Relaxed point defects in LiErW2O8 (P2/c)

Each is one defect in a periodic cell, named by the atoms that it adds and removes. Nearby atoms may have rearranged, and its site needn't be the most stable one. Unless it was free, the lattice is the bulk crystal's, which may come from another functional.

O in place of one Li atom (Er8Li7O65W16, charge +3), loosely relaxed in r2SCAN:
96
Lattice="0.6107 5.8453 9.8773 -0.6107 5.8453 -9.8773 -9.939 5.8453 0.0898" pbc="T T T"
O -10.031 11.019 -8.807
O -7.422 9.551 -8.74
O -4.858 7.902 -8.547
O -2.174 6.481 -7.974
Er -9.07 9.712 -7.29
O -1.444 7.158 -7.226
O -0.723 6.359 -6.346
O -3.425 8.08 -6.132
O -5.867 9.483 -6.065
O -8.147 11.066 -5.827
W -4.116 6.912 -5.015
W -1.713 4.688 -4.86
W -8.911 12.727 -4.865
W -6.484 10.589 -4.824
O -10.077 11.246 -4.067
O -2.498 6.423 -4.026
O -5.005 11.102 -3.859
O -7.401 12.383 -3.889
O -5.087 5.36 -3.765
O -9.645 8.138 -3.794
O -4.673 8.035 -3.72
O -9.733 13.814 -3.741
O -2.288 3.594 -3.613
O -7.19 9.504 -3.604
O -2.25 9.519 -3.518
Li -4.081 9.734 -2.696
Er -6.431 13.756 -2.461
Li -3.874 4.387 -2.417
Er -6.371 7.596 -2.414
Er -1.515 7.586 -2.43
Li -8.761 9.851 -2.335
O -0.56 3.666 -1.416
O -5.552 9.507 -1.276
O -0.537 9.473 -1.31
O -2.672 5.475 -1.194
O -7.642 5.425 -1.075
O -8.051 8.092 -1.086
O -0.278 6.476 -1.013
O -3.069 8.138 -1.006
O -7.773 11.085 -0.993
O -5.441 12.4 -1.019
O -8.029 13.85 -0.989
O -5.22 6.482 -0.939
O -2.604 11.419 -0.585
W -1.22 4.801 -0.214
W -6.152 4.836 -0.078
W -3.916 12.742 -0.094
W -6.284 10.564 -0.046
W -1.02 10.573 -0.035
W -8.563 6.935 0.176
W -3.676 6.926 0.176
W -8.677 12.707 0.215
O -4.629 11.072 0.931
O -1.917 3.687 0.984
O -4.567 5.199 0.972
O -9.624 11.033 1.019
O -7.066 6.423 1.12
O -2.183 6.378 1.098
O -6.873 9.454 1.201
O -1.817 9.618 1.231
O -7.166 12.155 1.165
O -4.451 7.978 1.39
O -9.257 8.068 1.355
O -9.386 13.825 1.414
Er -3.486 3.987 2.467
Li -6.085 7.402 2.531
Li -1.107 7.424 2.494
Er -3.708 9.761 2.472
Li -6.037 13.182 2.517
Er -8.605 9.882 2.577
O -2.779 8.006 3.625
O -7.809 7.986 3.712
O -7.654 13.82 3.665
O -0.373 9.513 3.754
O -4.991 6.342 3.872
O -0.007 6.41 3.868
O -5.354 9.541 3.893
O -5.009 12.239 3.914
O -0.257 3.741 3.96
O -2.52 5.205 4.018
O -2.635 11.035 3.955
O -7.549 11.09 4.061
W -3.481 6.881 4.821
W -8.447 12.777 4.879
W -5.967 10.683 5.129
W -0.985 4.823 5.167
O -1.936 6.488 5.966
O -4.147 8.009 6.03
O -6.895 12.326 5.989
O -9.474 11.343 6.247
O -6.732 9.585 6.32
Er -0.693 7.6 7.385
Li -8.24 10.35 7.456
O -4.858 9.558 8.586
O -2.5 8.026 8.68
O 0.34 6.457 9.003

O in place of one Li atom (Er8Li7O65W16, charge -1), loosely relaxed in r2SCAN:
96
Lattice="0.6107 5.8453 9.8773 -0.6107 5.8453 -9.8773 -9.939 5.8453 0.0898" pbc="T T T"
O -10.225 11.047 -8.866
O -7.515 9.576 -8.712
O -4.966 8.072 -8.48
Er -9.216 9.952 -7.294
O -2.783 7.377 -6.458
O -0.427 6.088 -6.101
O -5.847 9.522 -6.011
O -3.534 8.504 -5.851
O -7.991 11.046 -5.864
W -3.957 6.784 -5.045
W -8.988 12.661 -5.045
W -1.471 4.665 -4.755
W -6.448 10.62 -4.738
O -7.378 12.312 -3.953
O -4.943 5.232 -3.871
O -2.382 6.359 -3.94
O -9.571 7.971 -3.757
O -4.948 11.151 -3.804
O -9.716 13.718 -3.793
O -4.627 7.831 -3.696
O -9.896 11.033 -3.745
O -7.181 9.508 -3.554
O -2.216 3.601 -3.532
O -2.244 9.55 -3.539
Er -1.456 7.672 -2.46
Li -3.852 4.259 -2.447
Er -6.374 7.678 -2.435
Li -8.81 10.089 -2.371
Li -3.887 10.083 -2.416
Er -6.396 13.505 -2.403
O -0.528 3.695 -1.328
O -5.555 9.532 -1.289
O -0.557 9.492 -1.343
O -7.734 5.31 -1.08
O -2.746 5.372 -1.114
O -8.104 7.97 -1.08
O -3.121 8.041 -1.063
O -2.777 11.103 -1.113
O -7.725 11.254 -1.092
O -0.357 6.535 -0.952
O -8.079 13.916 -1.037
O -5.334 6.488 -0.927
O -5.302 12.357 -0.919
W -1.247 4.84 -0.17
W -1.286 10.606 -0.152
W -6.256 4.8 -0.117
W -6.254 10.68 -0.12
W -8.73 6.904 0.231
W -3.766 6.939 0.192
W -3.717 12.747 0.206
W -8.698 12.809 0.238
O -4.681 5.263 0.98
O -9.6 11.118 1.035
O -4.697 11.088 0.99
O -1.907 3.769 1.091
O -2.281 6.398 1.149
O -1.886 9.468 1.112
O -6.941 9.606 1.128
O -2.297 12.062 1.114
O -7.18 12.3 1.138
O -7.213 6.385 1.153
O -9.369 8.089 1.352
O -4.47 8.078 1.363
O -9.396 13.926 1.429
Er -3.562 4.182 2.47
Li -1.091 7.548 2.506
Er -3.568 9.952 2.473
Li -6 13.379 2.522
Li -6.053 7.46 2.553
Er -8.633 9.843 2.551
O -2.751 8.074 3.624
O -7.731 8 3.663
O -7.655 13.89 3.657
O -4.867 6.333 3.835
O 0.089 6.366 3.818
O -5.277 9.484 3.831
O -4.799 12.135 3.804
O -0.274 3.707 3.924
O -0.269 9.338 3.887
O -2.449 5.301 3.993
O -7.459 11.047 4.006
O -2.46 10.881 4.074
W -3.403 6.928 4.811
W -8.345 12.742 4.822
W -0.918 4.82 5.149
W -5.882 10.593 5.105
O -1.816 6.53 5.917
O -6.733 12.298 5.895
O -4.102 7.991 6.074
O -9.344 11.181 6.162
O -6.605 9.492 6.297
Er -0.719 7.664 7.424
Li -8.258 10.11 7.522
O -4.908 9.506 8.599
O -2.398 7.965 8.829
O 0.226 6.449 8.934

O in place of one Li atom (Er8Li7O65W16, charge -3), loosely relaxed in r2SCAN:
96
Lattice="0.6107 5.8453 9.8773 -0.6107 5.8453 -9.8773 -9.939 5.8453 0.0898" pbc="T T T"
O -10.217 10.975 -8.852
O -7.47 9.483 -8.665
O -4.958 7.982 -8.552
Er -9.189 9.868 -7.299
O -3.395 7.965 -6.196
O -0.488 6.113 -6.132
O -5.629 9.661 -5.981
O -3.167 5.143 -5.864
O -8.013 10.973 -5.838
W -4.03 6.814 -5.049
W -9.037 12.605 -5.026
W -1.535 4.678 -4.819
W -6.429 10.652 -4.75
O -2.382 6.373 -4.008
O -7.496 12.237 -3.889
O -5.057 5.281 -3.806
O -9.474 8.261 -3.804
O -9.939 10.947 -3.834
O -4.561 7.91 -3.705
O -2.287 9.588 -3.679
O -5.085 11.337 -3.656
O -9.779 13.553 -3.725
O -2.237 3.561 -3.628
O -7.062 9.446 -3.589
Li -3.986 3.982 -2.637
Li -8.804 9.959 -2.565
Er -1.582 7.725 -2.49
Li -3.889 10.23 -2.531
Er -6.368 13.407 -2.451
Er -6.307 7.614 -2.395
O -0.457 3.683 -1.507
O -0.541 9.497 -1.415
O -2.722 5.376 -1.201
O -5.61 9.441 -1.215
O -8.076 7.841 -1.076
O -2.806 10.966 -1.088
O -7.759 11.166 -1.095
O -8.032 13.841 -1.064
O -7.712 5.192 -1.015
O -0.368 6.557 -1.031
O -3.169 7.97 -1.003
O -5.34 6.398 -0.861
O -5.327 12.266 -0.909
W -1.201 4.786 -0.329
W -1.272 10.547 -0.168
W -6.207 4.698 -0.079
W -6.337 10.592 -0.051
W -3.737 12.635 0.158
W -8.712 12.746 0.181
W -8.716 6.823 0.274
W -3.744 6.813 0.251
O -1.926 3.591 0.749
O -9.617 11.051 0.949
O -4.588 5.117 1.015
O -4.758 11 1.016
O -1.814 9.34 1.068
O -7.19 12.252 1.104
O -7.208 6.305 1.211
O -2.235 6.277 1.155
O -7.068 9.574 1.206
O -2.369 11.899 1.172
O -9.353 8.021 1.379
O -4.453 7.967 1.413
O -9.376 13.873 1.39
Er -3.487 9.904 2.392
Er -3.182 3.963 2.487
Li -1.067 7.519 2.492
Li -6.069 13.261 2.472
Li -6.117 7.489 2.57
Er -8.87 9.796 2.745
O -1.054 4.118 3.176
O -2.769 8.106 3.622
O -7.756 7.951 3.696
O -7.668 13.883 3.66
O 0.054 6.451 3.833
O -0.376 9.382 3.764
O -5.233 9.566 3.796
O -4.959 12.24 3.889
O -5.054 6.542 4.005
O -7.449 11.15 3.983
O -2.747 5.359 4.117
W -3.475 7.016 4.844
O -9.349 9.757 4.903
W -8.382 12.809 4.917
W -0.926 4.864 4.978
W -5.934 10.617 5.058
O -1.917 6.534 5.922
O -6.827 12.304 5.992
O -4.072 8.145 6.157
O -6.641 9.466 6.229
O -9.516 11.679 6.314
Er -0.597 7.556 7.307
Li -8.304 10.239 7.315
O -4.893 9.406 8.621
O -2.347 7.768 8.765
O 0.192 6.422 9.005

O in place of one Li atom (Er8Li7O65W16, charge +2, atomic moments summing to 0.9 μB), loosely relaxed in r2SCAN:
96
Lattice="0.6107 5.8453 9.8773 -0.6107 5.8453 -9.8773 -9.939 5.8453 0.0898" pbc="T T T"
O -10.124 11.073 -8.864
O -7.473 9.665 -8.723
O -5.041 8.116 -8.526
O -2.918 6.523 -8.321
O -2.429 7.411 -7.363
Er -9.177 9.885 -7.274
O -3.348 7.83 -6.436
O -0.451 6.057 -6.098
O -3.065 5.092 -5.888
O -5.786 9.385 -5.934
O -7.959 11.011 -5.879
W -8.987 12.63 -5.036
W -4.118 6.492 -4.855
W -1.444 4.644 -4.804
W -6.434 10.568 -4.741
O -2.396 6.401 -4.025
O -7.377 12.285 -3.972
O -4.625 7.9 -3.899
O -4.97 5.214 -3.804
O -9.901 10.98 -3.76
O -4.954 11.107 -3.784
O -9.721 13.662 -3.776
O -9.615 7.996 -3.734
O -2.261 3.64 -3.569
O -7.196 9.503 -3.537
O -2.252 9.531 -3.485
Er -6.492 13.559 -2.465
Er -1.476 7.613 -2.433
Er -6.411 7.717 -2.426
Li -3.81 4.211 -2.304
Li -3.873 10.047 -2.346
Li -8.802 10.093 -2.323
O -0.584 3.711 -1.291
O -0.573 9.487 -1.319
O -2.677 5.529 -1.183
O -5.562 9.579 -1.249
O -7.699 5.411 -1.104
O -8.085 8.085 -1.095
O -3.132 8.187 -1.083
O -5.274 6.532 -1
O -0.29 6.542 -0.96
O -7.724 11.246 -1.034
O -8.064 13.949 -0.998
O -5.352 12.455 -0.939
O -2.704 11.378 -0.776
W -6.215 4.861 -0.145
W -1.246 4.9 -0.144
W -1.118 10.637 -0.107
W -6.282 10.669 -0.033
W -3.729 7.014 0.147
W -3.883 12.835 0.095
W -8.655 6.971 0.198
W -8.673 12.815 0.249
O -4.618 5.313 0.919
O -4.65 11.131 0.977
O -1.997 3.875 1.106
O -7.136 6.488 1.101
O -2.228 6.522 1.089
O -9.609 11.124 1.054
O -6.948 9.582 1.188
O -1.861 9.69 1.212
O -7.143 12.293 1.154
O -9.4 8.08 1.336
O -4.478 8.09 1.355
O -9.391 13.921 1.441
Er -3.673 4.239 2.516
Er -3.655 9.866 2.506
Li -6.047 7.35 2.561
Li -1.056 7.482 2.565
Er -8.729 9.784 2.555
Li -6.034 13.3 2.573
O -7.757 7.97 3.668
O -2.766 8.017 3.657
O -7.679 13.838 3.684
O -4.809 6.191 3.797
O -4.87 11.976 3.791
O 0.061 6.321 3.865
O -0.275 9.286 3.877
O -5.324 9.375 3.912
O -0.297 3.617 3.986
O -2.441 5.193 4.044
O -7.522 10.98 4.01
W -3.395 6.86 4.849
W -8.395 12.74 4.883
W -6.021 10.556 5.035
W -0.909 4.774 5.188
O -6.737 12.302 5.88
O -1.828 6.496 5.966
O -4.147 7.937 6.061
O -9.326 11.175 6.185
O -6.687 9.521 6.312
Er -0.744 7.715 7.445
Li -8.23 10.181 7.532
O -4.919 9.541 8.567
O -2.466 8.099 8.845
O 0.273 6.488 8.945

O in place of one Li atom (Er8Li7O65W16, charge -2, atomic moments summing to 0.9 μB), loosely relaxed in r2SCAN:
96
Lattice="0.6107 5.8453 9.8773 -0.6107 5.8453 -9.8773 -9.939 5.8453 0.0898" pbc="T T T"
O -10.23 10.984 -8.852
O -7.475 9.475 -8.67
O -4.968 7.991 -8.558
Er -9.185 9.895 -7.306
O -3.409 7.965 -6.196
O -0.475 6.134 -6.117
O -5.647 9.656 -5.995
O -3.16 5.144 -5.848
O -8.009 10.982 -5.834
W -4.028 6.811 -5.044
W -9.014 12.618 -5.032
W -1.522 4.684 -4.804
W -6.431 10.639 -4.741
O -2.376 6.382 -3.997
O -7.459 12.24 -3.896
O -5.067 5.281 -3.778
O -9.507 8.182 -3.806
O -9.927 10.954 -3.818
O -4.568 7.909 -3.706
O -2.311 9.612 -3.677
O -5.041 11.312 -3.706
O -9.732 13.577 -3.715
O -2.227 3.561 -3.621
O -7.067 9.433 -3.591
Li -3.959 4.027 -2.594
Er -1.537 7.716 -2.486
Li -8.805 9.958 -2.53
Li -3.935 10.18 -2.488
Er -6.312 7.585 -2.401
Er -6.394 13.442 -2.435
O -0.473 3.659 -1.485
O -0.549 9.494 -1.4
O -2.741 5.326 -1.186
O -5.588 9.445 -1.246
O -8.066 7.855 -1.073
O -2.8 10.992 -1.099
O -7.758 11.161 -1.098
O -8.049 13.843 -1.052
O -7.703 5.213 -1.014
O -0.376 6.533 -1.02
O -3.144 7.95 -1.016
O -5.326 12.272 -0.93
O -5.336 6.404 -0.847
W -1.216 4.776 -0.319
W -1.279 10.55 -0.158
W -6.205 4.703 -0.067
W -6.319 10.593 -0.085
W -3.738 12.646 0.148
W -8.719 12.745 0.197
W -8.712 6.828 0.265
W -3.743 6.826 0.254
O -1.897 3.604 0.82
O -4.592 5.12 1.029
O -4.757 11.017 1
O -9.616 11.053 0.957
O -2.232 6.283 1.148
O -1.835 9.352 1.077
O -7.2 12.236 1.111
O -7.218 6.292 1.22
O -7.024 9.553 1.177
O -2.373 11.916 1.167
O -9.341 8.03 1.371
O -4.448 7.986 1.408
O -9.382 13.877 1.399
Er -3.508 9.936 2.403
Er -3.248 3.934 2.479
Li -6.12 7.491 2.537
Li -1.087 7.573 2.47
Li -6.053 13.25 2.455
Er -8.775 9.829 2.64
O -0.996 4.017 3.276
O -2.776 8.126 3.624
O -7.735 7.963 3.691
O -7.65 13.886 3.651
O 0.041 6.45 3.824
O -0.358 9.397 3.773
O -5.241 9.567 3.818
O -4.955 12.221 3.896
O -5.042 6.544 3.973
O -7.467 11.13 3.988
O -2.694 5.388 4.05
W -3.506 7.045 4.831
O -9.446 9.697 4.761
W -8.377 12.796 4.865
W -1.011 4.925 5.016
W -5.934 10.617 5.086
O -1.916 6.557 5.9
O -6.84 12.293 5.98
O -4.089 8.153 6.146
O -6.666 9.472 6.25
O -9.527 11.537 6.282
Er -0.612 7.551 7.325
Li -8.29 10.252 7.408
O -4.894 9.415 8.627
O -2.348 7.796 8.766
O 0.207 6.417 8.989

O in place of one Er atom (Er7Li8O65W16, charge +1), loosely relaxed in r2SCAN:
96
Lattice="0.6107 5.8453 9.8773 -0.6107 5.8453 -9.8773 -9.939 5.8453 0.0898" pbc="T T T"
O -7.389 9.389 -8.778
O -4.947 7.977 -8.532
Li -1.733 7.282 -7.433
Er -9.002 9.968 -7.389
O -3.294 8.077 -6.221
O -0.754 3.88 -6.01
O -5.865 9.719 -5.982
O -0.6 6.528 -5.944
O -3.098 5.283 -5.822
O -8.148 11.132 -5.732
W -4.066 6.995 -5.012
W -8.987 12.887 -4.988
W -1.516 4.906 -4.765
W -6.564 10.73 -4.675
O -2.528 6.533 -3.894
O -5.039 5.448 -3.821
O -9.578 8.03 -3.802
O -4.703 8.152 -3.8
O -2.095 9.476 -3.798
O -5.049 11.342 -3.768
O -7.447 12.374 -3.827
O -9.569 14.051 -3.719
O -2.144 3.683 -3.624
O -7.216 9.566 -3.511
O -10.096 11.409 -3.534
Li -3.96 4.18 -2.727
Er -1.228 7.523 -2.499
Er -6.143 13.511 -2.513
Er -6.388 7.688 -2.406
Li -4.073 10.134 -2.419
Li -8.858 10.217 -2.356
O -0.555 9.367 -1.387
O -0.493 3.671 -1.291
O -2.867 5.043 -1.203
O -5.609 9.512 -1.247
O -3.023 7.773 -1.134
O -2.837 10.959 -1.059
O -7.95 13.849 -1.128
O -8.103 7.861 -1.039
O -5.387 6.477 -0.865
O -5.296 12.292 -0.916
O -7.905 11.077 -0.821
O -0.304 6.295 -0.622
W -1.438 4.746 -0.221
W -1.289 10.469 -0.192
W -6.226 4.716 -0.15
W -6.305 10.516 0.075
W -8.776 6.764 0.224
W -3.813 6.887 0.202
W -3.746 12.631 0.155
W -8.496 12.773 0.154
O -4.653 5.192 0.993
O -4.725 10.995 1.049
O -9.68 16.757 1.016
O -1.833 3.636 1.13
O -2.285 6.23 1.071
O -1.836 9.29 1.064
O -7.311 6.162 1.229
O -6.899 9.345 1.19
O -2.325 11.928 1.191
O -7.064 12.238 1.15
O -9.555 7.825 1.35
O -4.392 8.096 1.335
O -9.274 13.8 1.393
O -9.695 10.961 1.994
Li -1.107 7.547 2.277
Li -6.292 7.818 2.353
Er -3.4 9.983 2.447
Er -3.559 3.996 2.488
Li -6.01 13.297 2.459
O -9.229 10.022 2.713
O -0.146 3.783 3.607
O -2.642 8.063 3.565
O -7.636 13.953 3.609
O -7.609 8.062 3.738
O -5.137 9.65 3.804
O -0.023 6.477 3.891
O -4.977 6.586 3.869
O -4.925 12.338 3.866
O -2.533 5.298 3.983
O -7.487 11.161 4.036
W -3.446 6.967 4.706
W -8.312 12.807 4.779
W -5.892 10.691 5.034
W -0.93 5.028 5.17
O -6.805 12.397 5.931
O -1.819 6.468 5.999
O -3.896 8.131 6.022
O -9.312 11.176 6.115
O -6.487 9.519 6.234
Er -0.641 7.737 7.436
Li -8.211 9.904 7.358
O -4.826 9.499 8.532
O -2.341 7.843 8.835
O -7.124 11.006 8.808
O 0.198 6.315 8.877

O in place of one Er atom (Er7Li8O65W16, charge -1), loosely relaxed in r2SCAN:
96
Lattice="0.6107 5.8453 9.8773 -0.6107 5.8453 -9.8773 -9.939 5.8453 0.0898" pbc="T T T"
O -7.4 9.354 -8.753
O -4.979 7.96 -8.508
Li -1.691 7.536 -7.401
Er -9.015 9.97 -7.38
O -3.301 8.092 -6.212
O -0.772 3.911 -6.002
O -5.851 9.74 -5.983
O -0.611 6.565 -5.935
O -3.121 5.307 -5.808
O -8.156 11.13 -5.716
W -4.066 7.03 -4.989
W -8.987 12.882 -4.981
W -1.541 4.92 -4.751
W -6.548 10.733 -4.661
O -2.532 6.535 -3.872
O -7.428 6.564 -3.867
O -2.042 9.444 -3.908
O -9.592 8.031 -3.757
O -4.652 8.224 -3.779
O -7.451 12.357 -3.802
O -5.045 5.54 -3.731
O -5.047 11.311 -3.731
O -9.54 14.046 -3.7
O -2.177 3.704 -3.606
O -7.202 9.549 -3.513
O -10.103 11.409 -3.544
Li -3.933 4.333 -2.576
Er -1.214 7.5 -2.47
Er -6.323 7.665 -2.404
Li -4.076 10.12 -2.438
Er -6.217 13.526 -2.445
Li -8.858 10.155 -2.343
O -0.573 9.376 -1.408
O -0.5 3.626 -1.279
O -5.564 9.508 -1.258
O -2.797 5.132 -1.064
O -3.004 7.78 -1.099
O -2.86 10.942 -1.061
O -8.062 7.82 -1.044
O -7.99 13.735 -1.032
O -5.334 12.276 -0.882
O -5.38 6.447 -0.839
O -7.892 11.011 -0.842
O -0.348 6.351 -0.73
W -1.31 10.453 -0.195
W -6.239 4.694 -0.108
W -1.335 4.669 -0.098
W -6.327 10.486 0.053
W -8.787 6.729 0.191
W -3.776 6.84 0.214
W -3.776 12.608 0.188
W -8.61 12.694 0.267
O -4.701 5.18 1.042
O -9.694 16.729 0.999
O -1.928 3.48 1.087
O -1.847 9.266 1.052
O -4.746 10.986 1.074
O -2.344 6.169 1.202
O -6.857 9.27 1.155
O -2.348 11.895 1.207
O -7.137 12.152 1.203
O -7.342 6.12 1.252
O -9.574 7.784 1.301
O -4.375 8.059 1.34
O -9.841 11.099 1.391
O -9.282 13.864 1.432
Li -1.079 7.397 2.328
Li -6.341 7.748 2.32
Er -3.534 4.033 2.491
Er -3.405 9.97 2.453
O -9.327 10.248 2.504
Li -6.054 13.243 2.481
O -0.411 3.998 3.353
O -2.656 8.093 3.616
O -7.623 13.982 3.658
O -7.584 8.051 3.754
O -4.997 6.598 3.942
O 0.013 6.551 3.872
O -5.077 9.722 3.89
O -4.938 12.399 3.923
O -2.601 5.32 4.006
O -7.421 11.192 4.089
W -3.444 6.986 4.764
W -8.331 12.816 4.801
W -0.889 4.981 5.028
W -5.9 10.74 5.103
O -1.798 6.455 5.938
O -9.306 11.156 6.048
O -3.916 8.099 6.111
O -6.491 9.535 6.288
Li -8.258 9.927 7.29
Er -0.703 7.706 7.403
O -4.812 9.49 8.576
O -2.371 7.798 8.845
O -7.137 10.963 8.83
O 0.184 6.301 8.852

O in place of one Er atom (Er7Li8O65W16, charge -3), loosely relaxed in r2SCAN:
96
Lattice="0.6107 5.8453 9.8773 -0.6107 5.8453 -9.8773 -9.939 5.8453 0.0898" pbc="T T T"
O -10.164 10.959 -8.848
O -7.365 9.492 -8.681
O -4.957 8.022 -8.526
Li -1.558 7.541 -7.412
Er -9.074 9.849 -7.342
O -3.427 7.919 -6.249
O -0.598 6.34 -6.058
O -5.711 9.698 -5.975
O -3.14 5.147 -5.89
O -8.096 11.038 -5.798
W -4.089 6.801 -5.049
W -9.073 12.766 -4.964
W -1.515 4.759 -4.828
W -6.51 10.7 -4.739
O -2.454 6.422 -4.013
O -5.029 5.285 -3.802
O -9.51 8.003 -3.755
O -4.651 7.958 -3.794
O -9.976 11.107 -3.771
O -7.51 12.31 -3.849
O -5.088 11.335 -3.69
O -9.813 13.854 -3.738
O -2.207 3.628 -3.635
O -7.145 9.505 -3.579
O -2.334 9.608 -3.393
Li -3.866 4.276 -2.515
Er -1.581 7.621 -2.412
Er -6.336 7.682 -2.399
Li -8.762 10.182 -2.446
Er -6.297 13.429 -2.418
Li -3.96 10.227 -2.339
O -0.438 3.757 -1.473
O -2.608 5.61 -1.288
O -0.567 9.429 -1.283
O -5.518 9.545 -1.304
O -0.234 6.6 -1.092
O -8.034 7.935 -1.059
O -7.646 5.203 -1.022
O -3.177 8.138 -0.987
O -2.751 11.096 -1.024
O -7.695 11.178 -1.049
O -7.97 13.872 -1.042
O -5.28 6.457 -0.9
O -5.211 12.307 -0.925
W -1.141 4.901 -0.28
W -6.129 4.746 -0.079
W -1.237 10.585 -0.112
W -6.221 10.62 -0.035
W -8.65 6.814 0.218
W -3.705 6.91 0.217
W -8.624 12.731 0.213
W -3.653 12.73 0.164
O -2.096 3.754 0.662
O -9.611 11.132 0.904
O -4.522 5.187 0.99
O -4.602 11.063 1.018
O -2.164 6.409 1.096
O -6.771 9.458 1.133
O -2.157 12.205 1.129
O -7.076 12.252 1.101
O -7.144 6.315 1.19
O -1.88 9.509 1.18
O -9.437 7.863 1.33
O -4.434 7.986 1.434
O -9.321 13.859 1.418
Li -6.381 7.907 2.363
Er -3.285 3.973 2.494
Li -1.034 7.454 2.487
Er -3.614 9.846 2.508
Li -5.997 13.224 2.456
O -1.05 3.718 2.686
O -2.7 8.041 3.639
O -7.624 13.835 3.637
O -7.696 7.976 3.781
O -0.241 9.501 3.797
O -5.282 9.507 3.894
O -4.975 12.153 3.854
O -0.549 3.761 4.014
O -5.016 6.537 3.959
O -0.031 6.457 3.984
O -2.594 5.303 4.146
O -7.525 11.049 4.149
W -3.488 6.966 4.824
W -8.35 12.706 4.817
W -5.977 10.593 5.147
W -1.003 4.943 5.351
O -6.768 12.319 6.008
O -1.876 6.541 6.056
O -4.031 8.115 6.106
O -9.357 11.178 6.262
O -6.611 9.445 6.361
Er -0.598 7.727 7.435
Li -8.189 9.867 7.602
O -4.805 9.468 8.613
O -2.363 7.926 8.755
O 0.296 6.373 8.896

O in place of one Er atom (Er7Li8O65W16, charge -2, atomic moments summing to 0.8 μB), loosely relaxed in r2SCAN:
96
Lattice="0.6107 5.8453 9.8773 -0.6107 5.8453 -9.8773 -9.939 5.8453 0.0898" pbc="T T T"
O -7.362 9.343 -8.73
O -4.931 7.971 -8.525
Er -8.996 9.929 -7.363
O -3.307 8.065 -6.222
O -0.811 3.873 -6.06
O -5.843 9.69 -5.98
O -0.609 6.541 -5.944
O -3.162 5.255 -5.8
O -8.151 11.102 -5.722
W -4.076 6.973 -5.037
W -9.015 12.86 -4.947
W -1.536 4.876 -4.768
W -6.534 10.73 -4.689
O -2.521 6.506 -3.905
O -5.086 5.505 -3.754
O -9.56 8.128 -3.796
O -4.662 8.152 -3.812
O -7.473 12.342 -3.814
O -5.084 11.355 -3.695
O -9.607 14.005 -3.667
O -2.17 3.662 -3.632
O -10.063 11.316 -3.617
O -7.168 9.541 -3.531
O -2.265 9.559 -3.488
Li -3.953 4.249 -2.664
Er -1.354 7.623 -2.474
Li -8.875 10.096 -2.464
Li -3.964 10.135 -2.468
Er -6.211 13.483 -2.477
Er -6.309 7.645 -2.43
O -0.518 3.604 -1.344
O -0.547 9.38 -1.319
O -5.55 9.505 -1.297
O -2.831 5.132 -1.118
O -8.052 7.774 -1.055
O -3.105 7.811 -1.091
O -7.979 13.801 -1.128
O -2.83 10.939 -1.027
O -7.845 11.07 -0.96
O -5.282 12.296 -0.91
O -5.4 6.424 -0.827
O -0.369 6.388 -0.85
W -1.333 4.709 -0.218
W -6.224 4.676 -0.112
W -1.305 10.456 -0.115
W -6.308 10.518 -0.016
W -8.755 6.714 0.222
W -3.79 6.839 0.247
W -3.725 12.612 0.172
W -8.597 12.743 0.159
O -4.652 5.157 1.033
O -4.757 10.995 1.047
O -1.835 3.631 1.119
O -2.277 6.254 1.135
O -1.864 9.25 1.108
O -6.871 9.315 1.091
O -9.635 11.082 1.114
O -7.125 12.205 1.098
O -9.676 16.729 1.061
O -2.364 11.852 1.221
O -7.3 6.105 1.258
O -9.482 7.809 1.333
O -4.423 8.037 1.38
O -9.294 13.85 1.365
O -9.141 10.296 2.077
Li -1.104 7.516 2.376
Li -6.336 7.86 2.355
Li -6.068 13.27 2.435
Er -3.516 4.002 2.507
Er -3.458 9.969 2.456
Li -0.63 2.277 2.767
O -2.682 8.075 3.594
O -7.676 13.893 3.614
O -7.62 8.03 3.773
O -4.974 6.512 3.944
O -0.059 6.499 3.917
O -5.173 9.707 3.851
O -4.963 12.366 3.881
O -0.355 3.714 4.028
O -2.578 5.262 4.058
O -7.521 11.137 4.137
W -3.437 7.004 4.799
W -8.41 12.782 4.809
W -5.962 10.712 5.107
W -0.978 4.85 5.176
O -1.947 6.543 5.99
O -4.014 8.197 6.03
O -6.852 12.392 6.009
O -6.54 9.514 6.294
O -9.454 11.337 6.252
Er -0.61 7.562 7.344
Li -8.281 9.953 7.358
O -4.812 9.466 8.571
O -2.281 7.787 8.849
O 0.195 6.295 8.941
O -7.142 10.92 8.859
